Relaxed structures from a DFT study of an adlayer of Me-amd on Ni/Si-terminated NiSi(111)

They can include metastable forms and reference structures, such as a clean host or a free molecule. Learned potentials proposed many of the starting structures, and made any amorphous part.

A slab (C4H9N2Ni56Si64), relaxed in rev-vdW-DF2 with the first 68 atoms held:
135
Lattice="12.7812 0 0 -2.3901 12.0786 0 0 0 27.5" pbc="T T F"
Si 12.391 1.375 6
Si 5.402 4.395 6
Si 11.195 7.415 6
Si 4.207 10.434 6
Ni 7.761 0.351 6.214
Ni 0.773 3.371 6.214
Ni 6.566 6.391 6.214
Ni -0.422 9.41 6.214
Si 2.795 2.331 6.349
Si 8.588 5.351 6.349
Si 1.6 8.37 6.349
Si 7.393 11.39 6.349
Si 8.068 2.721 6.425
Si 1.08 5.741 6.425
Si 6.873 8.76 6.425
Si -0.115 11.78 6.425
Ni 10.09 1.681 6.56
Ni 3.102 4.701 6.56
Ni 8.895 7.721 6.56
Ni 1.907 10.74 6.56
Si 5.46 0.657 6.774
Si 11.253 3.677 6.774
Si 4.265 6.697 6.774
Si 10.058 9.716 6.774
Ni 4.741 2.824 7.511
Ni 10.534 5.844 7.511
Ni 3.546 8.863 7.511
Ni 9.339 11.883 7.511
Ni 1.213 1.257 7.78
Ni 7.007 4.277 7.78
Ni 0.018 7.296 7.78
Ni 5.811 10.316 7.78
Si 7.483 0.404 8.517
Si 0.494 3.424 8.517
Si 6.288 6.443 8.517
Si -0.701 9.463 8.517
Ni 8.646 2.4 8.731
Ni 1.658 5.42 8.731
Ni 7.451 8.439 8.731
Ni 0.463 11.459 8.731
Si 10.668 1.36 8.866
Si 3.16 1.75 8.942
Si 3.68 4.379 8.866
Si 8.953 4.77 8.942
Si 9.473 7.399 8.866
Si 1.965 7.789 8.942
Si 2.485 10.419 8.866
Si 7.758 10.809 8.942
Ni 5.182 0.71 9.077
Ni 10.975 3.73 9.077
Ni 3.987 6.749 9.077
Ni 9.78 9.769 9.077
Si 6.345 2.706 9.291
Si -0.643 5.725 9.291
Si 5.15 8.745 9.291
Si -1.838 11.765 9.291
Ni -0.167 1.853 10.028
Ni 5.627 4.873 10.028
Ni -1.362 7.892 10.028
Ni 4.432 10.912 10.028
Ni 9.087 0.286 10.296
Ni 2.099 3.305 10.296
Ni 7.892 6.325 10.296
Ni 0.903 9.345 10.296
Si 8.368 2.453 11.033
Si 1.38 5.472 11.033
Si 7.173 8.492 11.033
Si 0.185 11.512 11.033
Ni 3.72 1.421 11.218
Ni 9.508 4.442 11.234
Ni 2.527 7.465 11.226
Ni 8.345 10.508 11.248
Si 5.717 0.362 11.405
Si 11.525 3.385 11.415
Si 4.533 6.395 11.415
Si 10.353 9.43 11.414
Si 11.027 0.793 11.481
Ni 6.026 2.731 11.517
Si 4.02 3.785 11.501
Si 9.823 6.811 11.483
Si 2.822 9.838 11.491
Ni -0.936 5.761 11.573
Ni 4.857 8.779 11.586
Ni -2.131 11.812 11.592
Si 6.07 10.746 11.706
Si 1.446 1.727 11.795
Si 7.218 4.74 11.802
Si 0.238 7.769 11.792
Ni 0.692 3.904 12.541
Ni 6.483 6.916 12.529
Ni -0.496 9.962 12.549
Ni 7.616 0.889 12.614
Ni 8.756 8.381 12.846
Ni 9.914 2.325 12.858
Ni 2.934 5.324 12.866
Ni 1.807 11.405 12.929
Si 3.422 1.368 13.621
Si 9.205 4.401 13.635
Si 2.194 7.378 13.628
Ni 11.419 0.445 13.742
Ni 4.538 3.464 13.743
Ni 10.319 6.504 13.713
Ni 3.299 9.477 13.716
Si 8.006 10.414 13.659
Si 6.615 2.576 13.759
Ni 5.676 10.477 13.841
Si -0.534 5.358 13.94
Ni 1.029 1.592 13.977
Si 11.877 2.83 13.988
Ni 6.872 4.76 14.027
Si 4.875 5.834 14.023
Ni -0.15 7.642 13.985
Si 5.147 8.263 13.971
Si 10.705 8.883 14.027
Si -1.791 11.402 13.961
Si 3.816 11.756 14.065
Si 9.148 0.469 14.211
Si 8.116 6.628 14.235
Si 1.092 9.553 14.239
Si 2.285 3.5 14.264
N 6.295 0.307 15.819
N 8.607 0.87 15.924
H 1.991 11.569 16.044
H 10.656 1.082 16.298
C 7.359 0.847 16.444
C 5.031 0.203 16.567
H 4.505 1.173 16.603
C 9.706 1.376 16.767
H 9.693 2.477 16.832
H 2.807 11.906 17.586
H 9.674 0.94 17.775
C 7.151 1.477 17.797
H 6.13 1.857 17.898
H 7.837 2.317 17.944
H 7.327 0.751 18.608

A slab (C4H9N2Ni56Si64), relaxed in rev-vdW-DF2 with the first 68 atoms held:
135
Lattice="12.7812 0 0 -2.3901 12.0786 0 0 0 27.5" pbc="T T F"
Si 12.391 1.375 6
Si 5.402 4.395 6
Si 11.195 7.415 6
Si 4.207 10.434 6
Ni 7.761 0.351 6.214
Ni 0.773 3.371 6.214
Ni 6.566 6.391 6.214
Ni -0.422 9.41 6.214
Si 2.795 2.331 6.349
Si 8.588 5.351 6.349
Si 1.6 8.37 6.349
Si 7.393 11.39 6.349
Si 8.068 2.721 6.425
Si 1.08 5.741 6.425
Si 6.873 8.76 6.425
Si -0.115 11.78 6.425
Ni 10.09 1.681 6.56
Ni 3.102 4.701 6.56
Ni 8.895 7.721 6.56
Ni 1.907 10.74 6.56
Si 5.46 0.657 6.774
Si 11.253 3.677 6.774
Si 4.265 6.697 6.774
Si 10.058 9.716 6.774
Ni 4.741 2.824 7.511
Ni 10.534 5.844 7.511
Ni 3.546 8.863 7.511
Ni 9.339 11.883 7.511
Ni 1.213 1.257 7.78
Ni 7.007 4.277 7.78
Ni 0.018 7.296 7.78
Ni 5.811 10.316 7.78
Si 7.483 0.404 8.517
Si 0.494 3.424 8.517
Si 6.288 6.443 8.517
Si -0.701 9.463 8.517
Ni 8.646 2.4 8.731
Ni 1.658 5.42 8.731
Ni 7.451 8.439 8.731
Ni 0.463 11.459 8.731
Si 10.668 1.36 8.866
Si 3.16 1.75 8.942
Si 3.68 4.379 8.866
Si 8.953 4.77 8.942
Si 9.473 7.399 8.866
Si 1.965 7.789 8.942
Si 2.485 10.419 8.866
Si 7.758 10.809 8.942
Ni 5.182 0.71 9.077
Ni 10.975 3.73 9.077
Ni 3.987 6.749 9.077
Ni 9.78 9.769 9.077
Si 6.345 2.706 9.291
Si -0.643 5.725 9.291
Si 5.15 8.745 9.291
Si -1.838 11.765 9.291
Ni -0.167 1.853 10.028
Ni 5.627 4.873 10.028
Ni -1.362 7.892 10.028
Ni 4.432 10.912 10.028
Ni 9.087 0.286 10.296
Ni 2.099 3.305 10.296
Ni 7.892 6.325 10.296
Ni 0.903 9.345 10.296
Si 8.368 2.453 11.033
Si 1.38 5.472 11.033
Si 7.173 8.492 11.033
Si 0.185 11.512 11.033
Ni 3.731 1.425 11.22
Ni 9.522 4.441 11.221
Ni 2.533 7.458 11.234
Ni 8.333 10.504 11.249
Si 5.719 0.362 11.405
Si 11.547 3.393 11.41
Si 4.537 6.381 11.419
Si 10.34 9.426 11.412
Si 2.836 9.823 11.449
Si 11.028 0.787 11.47
Si 4.05 3.762 11.502
Si 9.819 6.815 11.491
Ni 6.08 2.72 11.59
Ni -0.937 5.763 11.57
Ni 4.856 8.755 11.564
Ni -2.132 11.81 11.585
Si 6.058 10.752 11.738
Si 1.454 1.724 11.794
Si 7.233 4.753 11.771
Si 0.24 7.763 11.792
Ni 6.479 6.928 12.526
Ni -0.51 9.95 12.543
Ni 7.634 0.856 12.574
Ni 0.702 3.909 12.559
Ni 9.922 2.355 12.818
Ni 2.959 5.306 12.855
Ni 8.746 8.393 12.855
Ni 1.752 11.342 12.854
Si 3.431 1.32 13.627
Si 9.19 4.411 13.613
Si 2.18 7.34 13.636
Ni 11.46 0.477 13.721
Ni 4.625 3.402 13.732
Ni 10.3 6.51 13.72
Ni 3.292 9.438 13.668
Si 8.015 10.457 13.659
Si -0.56 5.361 13.938
Ni 5.679 10.529 13.885
Ni 1.043 1.618 13.976
Si 6.807 2.501 14.019
Si 11.874 2.836 14
Ni 6.867 4.739 13.957
Si 4.887 5.822 14.037
Ni -0.166 7.64 13.983
Si 5.184 8.289 13.961
Si 10.693 8.895 14.024
Si -1.756 11.425 13.95
Si 3.722 11.715 13.982
Si 9.228 0.597 14.202
Si 2.369 3.479 14.212
Si 8.089 6.619 14.237
Si 1.094 9.533 14.222
N 6.151 0.411 15.559
N 8.527 1 15.742
C 7.151 1.512 15.713
H 2.148 11.388 16.304
C 5.082 0.24 16.531
H 4.346 1.068 16.5
H 10.048 0.063 16.835
H 5.866 2.876 16.81
C 6.863 2.422 16.901
H 7.601 3.238 16.91
C 9.066 0.525 17.013
H 6.018 11.844 17.473
H 5.477 0.158 17.554
H 9.21 1.35 17.728
H 6.918 1.892 17.865

A slab (C4H9N2Ni56Si64), relaxed in rev-vdW-DF2 with the first 68 atoms held:
135
Lattice="12.7812 0 0 -2.3901 12.0786 0 0 0 27.5" pbc="T T F"
Si 12.391 1.375 6
Si 5.402 4.395 6
Si 11.195 7.415 6
Si 4.207 10.434 6
Ni 7.761 0.351 6.214
Ni 0.773 3.371 6.214
Ni 6.566 6.391 6.214
Ni -0.422 9.41 6.214
Si 2.795 2.331 6.349
Si 8.588 5.351 6.349
Si 1.6 8.37 6.349
Si 7.393 11.39 6.349
Si 8.068 2.721 6.425
Si 1.08 5.741 6.425
Si 6.873 8.76 6.425
Si -0.115 11.78 6.425
Ni 10.09 1.681 6.56
Ni 3.102 4.701 6.56
Ni 8.895 7.721 6.56
Ni 1.907 10.74 6.56
Si 5.46 0.657 6.774
Si 11.253 3.677 6.774
Si 4.265 6.697 6.774
Si 10.058 9.716 6.774
Ni 4.741 2.824 7.511
Ni 10.534 5.844 7.511
Ni 3.546 8.863 7.511
Ni 9.339 11.883 7.511
Ni 1.213 1.257 7.78
Ni 7.007 4.277 7.78
Ni 0.018 7.296 7.78
Ni 5.811 10.316 7.78
Si 7.483 0.404 8.517
Si 0.494 3.424 8.517
Si 6.288 6.443 8.517
Si -0.701 9.463 8.517
Ni 8.646 2.4 8.731
Ni 1.658 5.42 8.731
Ni 7.451 8.439 8.731
Ni 0.463 11.459 8.731
Si 10.668 1.36 8.866
Si 3.16 1.75 8.942
Si 3.68 4.379 8.866
Si 8.953 4.77 8.942
Si 9.473 7.399 8.866
Si 1.965 7.789 8.942
Si 2.485 10.419 8.866
Si 7.758 10.809 8.942
Ni 5.182 0.71 9.077
Ni 10.975 3.73 9.077
Ni 3.987 6.749 9.077
Ni 9.78 9.769 9.077
Si 6.345 2.706 9.291
Si -0.643 5.725 9.291
Si 5.15 8.745 9.291
Si -1.838 11.765 9.291
Ni -0.167 1.853 10.028
Ni 5.627 4.873 10.028
Ni -1.362 7.892 10.028
Ni 4.432 10.912 10.028
Ni 9.087 0.286 10.296
Ni 2.099 3.305 10.296
Ni 7.892 6.325 10.296
Ni 0.903 9.345 10.296
Si 8.368 2.453 11.033
Si 1.38 5.472 11.033
Si 7.173 8.492 11.033
Si 0.185 11.512 11.033
Ni 3.72 1.421 11.219
Ni 9.508 4.442 11.234
Ni 2.527 7.465 11.227
Ni 8.345 10.508 11.248
Si 5.717 0.362 11.405
Si 11.525 3.385 11.415
Si 4.533 6.395 11.415
Si 10.353 9.43 11.414
Si 11.027 0.793 11.48
Ni 6.026 2.731 11.517
Si 4.02 3.785 11.502
Si 9.823 6.811 11.483
Si 2.822 9.838 11.491
Ni -0.936 5.761 11.573
Ni 4.857 8.779 11.586
Ni -2.131 11.812 11.592
Si 6.07 10.746 11.706
Si 1.446 1.727 11.795
Si 7.218 4.74 11.802
Si 0.238 7.769 11.792
Ni 0.692 3.904 12.541
Ni 6.483 6.916 12.53
Ni -0.496 9.962 12.549
Ni 7.616 0.889 12.614
Ni 8.755 8.381 12.846
Ni 9.914 2.324 12.858
Ni 2.934 5.324 12.866
Ni 1.807 11.405 12.929
Si 3.423 1.367 13.621
Si 9.206 4.401 13.635
Si 2.194 7.378 13.628
Ni 11.419 0.444 13.741
Ni 4.538 3.463 13.744
Ni 10.319 6.504 13.713
Ni 3.298 9.476 13.716
Si 8.006 10.414 13.659
Si 6.614 2.575 13.759
Ni 5.676 10.477 13.841
Si -0.534 5.358 13.94
Ni 1.029 1.591 13.977
Si 11.877 2.829 13.988
Ni 6.872 4.76 14.027
Si 4.875 5.834 14.023
Ni -0.15 7.642 13.985
Si 5.147 8.263 13.971
Si 10.705 8.883 14.027
Si -1.791 11.401 13.961
Si 3.816 11.756 14.066
Si 9.148 0.469 14.212
Si 8.116 6.628 14.235
Si 1.092 9.552 14.239
Si 2.285 3.5 14.264
N 6.296 0.306 15.82
N 8.608 0.869 15.924
H 1.992 11.568 16.045
H 10.657 1.08 16.3
C 7.36 0.846 16.445
C 5.033 0.202 16.569
H 4.506 1.171 16.606
C 9.707 1.374 16.769
H 9.695 2.475 16.834
H 2.809 11.902 17.586
H 9.674 0.938 17.776
C 7.151 1.476 17.797
H 6.131 1.86 17.895
H 7.84 2.313 17.947
H 7.321 0.749 18.608

A slab (C4H9N2Ni56Si64), relaxed in rev-vdW-DF2 with the first 68 atoms held:
135
Lattice="12.7812 0 0 -2.3901 12.0786 0 0 0 27.5" pbc="T T F"
Si 12.391 1.375 6
Si 5.402 4.395 6
Si 11.195 7.415 6
Si 4.207 10.434 6
Ni 7.761 0.351 6.214
Ni 0.773 3.371 6.214
Ni 6.566 6.391 6.214
Ni -0.422 9.41 6.214
Si 2.795 2.331 6.349
Si 8.588 5.351 6.349
Si 1.6 8.37 6.349
Si 7.393 11.39 6.349
Si 8.068 2.721 6.425
Si 1.08 5.741 6.425
Si 6.873 8.76 6.425
Si -0.115 11.78 6.425
Ni 10.09 1.681 6.56
Ni 3.102 4.701 6.56
Ni 8.895 7.721 6.56
Ni 1.907 10.74 6.56
Si 5.46 0.657 6.774
Si 11.253 3.677 6.774
Si 4.265 6.697 6.774
Si 10.058 9.716 6.774
Ni 4.741 2.824 7.511
Ni 10.534 5.844 7.511
Ni 3.546 8.863 7.511
Ni 9.339 11.883 7.511
Ni 1.213 1.257 7.78
Ni 7.007 4.277 7.78
Ni 0.018 7.296 7.78
Ni 5.811 10.316 7.78
Si 7.483 0.404 8.517
Si 0.494 3.424 8.517
Si 6.288 6.443 8.517
Si -0.701 9.463 8.517
Ni 8.646 2.4 8.731
Ni 1.658 5.42 8.731
Ni 7.451 8.439 8.731
Ni 0.463 11.459 8.731
Si 10.668 1.36 8.866
Si 3.16 1.75 8.942
Si 3.68 4.379 8.866
Si 8.953 4.77 8.942
Si 9.473 7.399 8.866
Si 1.965 7.789 8.942
Si 2.485 10.419 8.866
Si 7.758 10.809 8.942
Ni 5.182 0.71 9.077
Ni 10.975 3.73 9.077
Ni 3.987 6.749 9.077
Ni 9.78 9.769 9.077
Si 6.345 2.706 9.291
Si -0.643 5.725 9.291
Si 5.15 8.745 9.291
Si -1.838 11.765 9.291
Ni -0.167 1.853 10.028
Ni 5.627 4.873 10.028
Ni -1.362 7.892 10.028
Ni 4.432 10.912 10.028
Ni 9.087 0.286 10.296
Ni 2.099 3.305 10.296
Ni 7.892 6.325 10.296
Ni 0.903 9.345 10.296
Si 8.368 2.453 11.033
Si 1.38 5.472 11.033
Si 7.173 8.492 11.033
Si 0.185 11.512 11.033
Ni 3.734 1.422 11.222
Ni 9.519 4.442 11.216
Ni 2.53 7.463 11.228
Ni 8.305 10.5 11.257
Si 5.76 0.377 11.398
Si 11.55 3.401 11.402
Si 4.54 6.388 11.413
Si 10.327 9.428 11.416
Si 11.024 0.79 11.457
Si 4.033 3.784 11.494
Si 9.812 6.818 11.5
Ni 4.838 8.759 11.533
Si 2.832 9.838 11.452
Ni 6.062 2.74 11.583
Ni -0.94 5.772 11.573
Ni -2.131 11.805 11.578
Si 1.447 1.726 11.791
Si 7.231 4.748 11.799
Si 0.245 7.765 11.792
Si 6.009 10.774 11.868
Ni 0.71 3.915 12.534
Ni 6.488 6.933 12.529
Ni -0.503 9.945 12.535
Ni 7.678 0.915 12.616
Ni 9.954 2.37 12.827
Ni 1.74 11.38 12.83
Ni 2.947 5.349 12.855
Ni 8.732 8.393 12.871
Si 3.433 1.376 13.618
Si 9.201 4.418 13.599
Si 2.219 7.402 13.63
Si 8.043 10.487 13.639
Ni 11.527 0.493 13.685
Ni 4.516 3.492 13.727
Ni 10.301 6.519 13.729
Ni 3.316 9.513 13.663
Si -0.553 5.365 13.938
Si 5.278 8.426 13.85
Si -1.735 11.404 13.945
Si 3.671 11.9 13.933
Ni 1.073 1.608 13.984
Si 6.458 2.397 13.972
Si 11.925 2.853 13.993
Ni 6.844 4.669 13.998
Si 4.896 5.878 14.012
Ni -0.144 7.65 13.983
Si 10.7 8.891 14.031
Si 9.327 0.662 14.246
Si 1.099 9.565 14.24
Ni 5.703 10.773 14.16
Si 2.294 3.535 14.251
Si 8.08 6.581 14.263
H 9.814 2.903 15.889
N 9.092 0.946 16.012
N 5.6 11.001 16.138
H 4.246 9.414 16.281
C 9.578 2.163 16.664
C 6.119 12.04 16.753
C 4.928 9.975 16.933
H 10.496 1.983 17.248
H 8.805 2.602 17.312
H 5.653 9.256 17.355
H 4.329 10.404 17.75
C 8.487 0.1 18.253
H 7.56 0.599 18.582
H 9.331 0.697 18.61
H 6.14 11.198 18.736

A slab (C4H9N2Ni56Si64), relaxed in rev-vdW-DF2 with the first 68 atoms held:
135
Lattice="12.7812 0 0 -2.3901 12.0786 0 0 0 27.5" pbc="T T F"
Si 12.391 1.375 6
Si 5.402 4.395 6
Si 11.195 7.415 6
Si 4.207 10.434 6
Ni 7.761 0.351 6.214
Ni 0.773 3.371 6.214
Ni 6.566 6.391 6.214
Ni -0.422 9.41 6.214
Si 2.795 2.331 6.349
Si 8.588 5.351 6.349
Si 1.6 8.37 6.349
Si 7.393 11.39 6.349
Si 8.068 2.721 6.425
Si 1.08 5.741 6.425
Si 6.873 8.76 6.425
Si -0.115 11.78 6.425
Ni 10.09 1.681 6.56
Ni 3.102 4.701 6.56
Ni 8.895 7.721 6.56
Ni 1.907 10.74 6.56
Si 5.46 0.657 6.774
Si 11.253 3.677 6.774
Si 4.265 6.697 6.774
Si 10.058 9.716 6.774
Ni 4.741 2.824 7.511
Ni 10.534 5.844 7.511
Ni 3.546 8.863 7.511
Ni 9.339 11.883 7.511
Ni 1.213 1.257 7.78
Ni 7.007 4.277 7.78
Ni 0.018 7.296 7.78
Ni 5.811 10.316 7.78
Si 7.483 0.404 8.517
Si 0.494 3.424 8.517
Si 6.288 6.443 8.517
Si -0.701 9.463 8.517
Ni 8.646 2.4 8.731
Ni 1.658 5.42 8.731
Ni 7.451 8.439 8.731
Ni 0.463 11.459 8.731
Si 10.668 1.36 8.866
Si 3.16 1.75 8.942
Si 3.68 4.379 8.866
Si 8.953 4.77 8.942
Si 9.473 7.399 8.866
Si 1.965 7.789 8.942
Si 2.485 10.419 8.866
Si 7.758 10.809 8.942
Ni 5.182 0.71 9.077
Ni 10.975 3.73 9.077
Ni 3.987 6.749 9.077
Ni 9.78 9.769 9.077
Si 6.345 2.706 9.291
Si -0.643 5.725 9.291
Si 5.15 8.745 9.291
Si -1.838 11.765 9.291
Ni -0.167 1.853 10.028
Ni 5.627 4.873 10.028
Ni -1.362 7.892 10.028
Ni 4.432 10.912 10.028
Ni 9.087 0.286 10.296
Ni 2.099 3.305 10.296
Ni 7.892 6.325 10.296
Ni 0.903 9.345 10.296
Si 8.368 2.453 11.033
Si 1.38 5.472 11.033
Si 7.173 8.492 11.033
Si 0.185 11.512 11.033
Ni 9.527 4.442 11.221
Ni 2.531 7.463 11.218
Ni 8.323 10.482 11.227
Ni 3.707 1.441 11.259
Si 5.729 0.369 11.416
Si 11.552 3.396 11.396
Si 4.562 6.422 11.4
Si 10.332 9.407 11.413
Si 11.015 0.778 11.454
Si 4.036 3.81 11.458
Si 9.826 6.804 11.493
Si 2.825 9.838 11.499
Ni -2.151 11.779 11.533
Ni 6.051 2.746 11.58
Ni -0.927 5.76 11.583
Ni 4.853 8.792 11.573
Si 7.24 4.745 11.79
Si 0.243 7.767 11.8
Si 6.038 10.785 11.792
Si 1.411 1.715 11.869
Ni 7.679 0.886 12.537
Ni 6.505 6.935 12.533
Ni -0.501 9.952 12.529
Ni 0.691 3.933 12.613
Ni 9.922 2.321 12.829
Ni 2.965 5.389 12.823
Ni 8.74 8.37 12.856
Ni 1.744 11.412 12.871
Si 3.446 1.428 13.645
Si 9.226 4.395 13.618
Si 2.212 7.431 13.606
Si 8.013 10.424 13.629
Ni 11.499 0.458 13.668
Ni 4.534 3.513 13.689
Ni 10.308 6.511 13.727
Ni 3.312 9.536 13.728
Si -1.712 11.448 13.848
Si 6.444 2.344 13.947
Si 11.856 2.839 13.927
Si 5.241 8.385 13.937
Ni 6.867 4.626 13.983
Si -0.532 5.414 13.969
Si 4.939 5.871 13.985
Ni -0.145 7.686 13.999
Si 10.689 8.897 14.012
Ni 5.649 10.67 13.983
Si 3.711 11.909 14.031
Si 9.281 0.507 14.242
Ni 1.111 1.717 14.162
Si 2.336 3.692 14.25
Si 8.087 6.554 14.251
Si 1.092 9.597 14.26
N 2.028 4.023 15.997
H 3.194 5.76 15.966
N 0.988 1.968 16.139
H -1.934 12.045 16.439
C 2.511 5.24 16.65
C 1.35 3.089 16.723
C 0.326 0.936 16.935
H 1.684 5.934 16.879
H 12.02 1.118 17.012
H 3.07 5.012 17.569
H 0.754 0.854 17.945
C 1.037 3.394 18.164
H 0.828 4.463 18.294
H 0.165 2.832 18.508
H 1.89 3.141 18.815

A slab (C8H18N4Ni56Si64), relaxed in rev-vdW-DF2 with the first 68 atoms held:
150
Lattice="12.7812 0 0 -2.3901 12.0786 0 0 0 27.5" pbc="T T F"
Si 12.391 1.375 6
Si 5.402 4.395 6
Si 11.195 7.415 6
Si 4.207 10.434 6
Ni 7.761 0.351 6.214
Ni 0.773 3.371 6.214
Ni 6.566 6.391 6.214
Ni -0.422 9.41 6.214
Si 2.795 2.331 6.349
Si 8.588 5.351 6.349
Si 1.6 8.37 6.349
Si 7.393 11.39 6.349
Si 8.068 2.721 6.425
Si 1.08 5.741 6.425
Si 6.873 8.76 6.425
Si -0.115 11.78 6.425
Ni 10.09 1.681 6.56
Ni 3.102 4.701 6.56
Ni 8.895 7.721 6.56
Ni 1.907 10.74 6.56
Si 5.46 0.657 6.774
Si 11.253 3.677 6.774
Si 4.265 6.697 6.774
Si 10.058 9.716 6.774
Ni 4.741 2.824 7.511
Ni 10.534 5.844 7.511
Ni 3.546 8.863 7.511
Ni 9.339 11.883 7.511
Ni 1.213 1.257 7.78
Ni 7.007 4.277 7.78
Ni 0.018 7.296 7.78
Ni 5.811 10.316 7.78
Si 7.483 0.404 8.517
Si 0.494 3.424 8.517
Si 6.288 6.443 8.517
Si -0.701 9.463 8.517
Ni 8.646 2.4 8.731
Ni 1.658 5.42 8.731
Ni 7.451 8.439 8.731
Ni 0.463 11.459 8.731
Si 10.668 1.36 8.866
Si 3.16 1.75 8.942
Si 3.68 4.379 8.866
Si 8.953 4.77 8.942
Si 9.473 7.399 8.866
Si 1.965 7.789 8.942
Si 2.485 10.419 8.866
Si 7.758 10.809 8.942
Ni 5.182 0.71 9.077
Ni 10.975 3.73 9.077
Ni 3.987 6.749 9.077
Ni 9.78 9.769 9.077
Si 6.345 2.706 9.291
Si -0.643 5.725 9.291
Si 5.15 8.745 9.291
Si -1.838 11.765 9.291
Ni -0.167 1.853 10.028
Ni 5.627 4.873 10.028
Ni -1.362 7.892 10.028
Ni 4.432 10.912 10.028
Ni 9.087 0.286 10.296
Ni 2.099 3.305 10.296
Ni 7.892 6.325 10.296
Ni 0.903 9.345 10.296
Si 8.368 2.453 11.033
Si 1.38 5.472 11.033
Si 7.173 8.492 11.033
Si 0.185 11.512 11.033
Ni 3.705 1.441 11.247
Ni 9.516 4.441 11.233
Ni 2.527 7.462 11.218
Ni 8.342 10.512 11.258
Si 5.708 0.37 11.404
Si 11.546 3.398 11.407
Si 4.556 6.42 11.401
Si 10.348 9.415 11.414
Si 11.023 0.804 11.45
Ni 6.022 2.738 11.522
Si 4.027 3.812 11.464
Si 9.826 6.804 11.489
Si 2.813 9.843 11.506
Ni -2.156 11.788 11.542
Ni -0.926 5.76 11.584
Ni 4.854 8.792 11.589
Si 6.069 10.75 11.711
Si 7.226 4.745 11.802
Si 0.236 7.772 11.798
Si 1.421 1.713 11.869
Ni 6.504 6.925 12.531
Ni -0.489 9.962 12.535
Ni 7.615 0.888 12.609
Ni 0.697 3.923 12.616
Ni 9.91 2.319 12.846
Ni 2.958 5.376 12.834
Ni 8.757 8.382 12.848
Ni 1.8 11.426 12.949
Si 3.464 1.428 13.619
Si 9.227 4.414 13.628
Si 2.189 7.417 13.599
Ni 11.412 0.421 13.694
Ni 4.571 3.498 13.702
Ni 10.327 6.516 13.718
Ni 3.298 9.497 13.733
Si 7.987 10.399 13.671
Si 6.643 2.589 13.75
Si -1.766 11.441 13.843
Si 11.866 2.809 13.925
Ni 5.667 10.497 13.852
Ni 6.899 4.766 14.033
Si -0.522 5.402 13.971
Si 4.915 5.856 13.999
Ni -0.146 7.675 13.999
Si 5.155 8.283 13.973
Si 10.705 8.896 14.02
Si 3.812 11.777 14.074
Si 9.145 0.471 14.214
Ni 1.124 1.69 14.158
Si 2.346 3.673 14.243
Si 8.124 6.645 14.261
Si 1.087 9.584 14.274
N 6.29 0.347 15.826
N 8.591 0.955 15.91
H 2.891 5.876 15.897
N 2.066 3.961 16.013
H 2.018 11.552 16.08
H 10.621 1.314 16.233
N 1.256 1.811 16.154
C 7.344 0.928 16.432
H -0.842 11.846 16.487
C 5.034 0.226 16.579
H 4.473 1.179 16.581
C 2.422 5.229 16.649
C 9.664 1.566 16.712
H 9.581 2.667 16.727
H 12.677 0.318 16.781
C 1.598 2.924 16.763
C 0.955 0.6 16.902
H 1.531 5.759 17.024
H 3.144 5.09 17.469
H 2.822 11.968 17.61
H 9.676 1.175 17.739
C 7.125 1.608 17.759
H 7.753 2.502 17.84
H 6.084 1.924 17.872
H 1.191 0.672 17.973
C 1.498 3.131 18.253
H 1.112 4.135 18.467
H 7.375 0.941 18.601
H 0.829 2.405 18.723
H 2.488 3.055 18.733
